Relaxed structures from a DFT study of the gas-phase oxidative addition Rh(acac) + Si2H6 → Rh(SiH3)2(acac); acac: acetylacetonate

They can include metastable forms and fragments. Learned potentials proposed many of the starting structures.

A free molecule (5 C, 13 H, 2 O, 1 Rh and 2 Si atoms, singlet), relaxed in ωB97X-D3(BJ):
23
pbc="F F F"
Rh -0.954 0.942 -0.486
C 0.637 -1.987 2.248
H 1.486 -2.683 2.221
H -0.298 -2.55 2.388
H 0.745 -1.311 3.11
C 0.529 -1.16 0.989
O -0.461 -0.356 0.979
C 1.476 -1.327 -0.033
H 2.26 -2.067 0.128
C 1.492 -0.615 -1.247
C 2.571 -0.91 -2.263
H 3.136 0.014 -2.46
H 2.097 -1.21 -3.21
H 3.26 -1.698 -1.932
O 0.665 0.286 -1.59
Si -2.893 1.566 -1.063
H -3.72 0.646 -1.894
H -3.693 2.808 -0.927
H -1.401 2.045 -1.711
Si -1.683 2.171 1.336
H -2.286 3.515 1.098
H -2.582 1.472 2.297
H -0.38 2.407 2.022
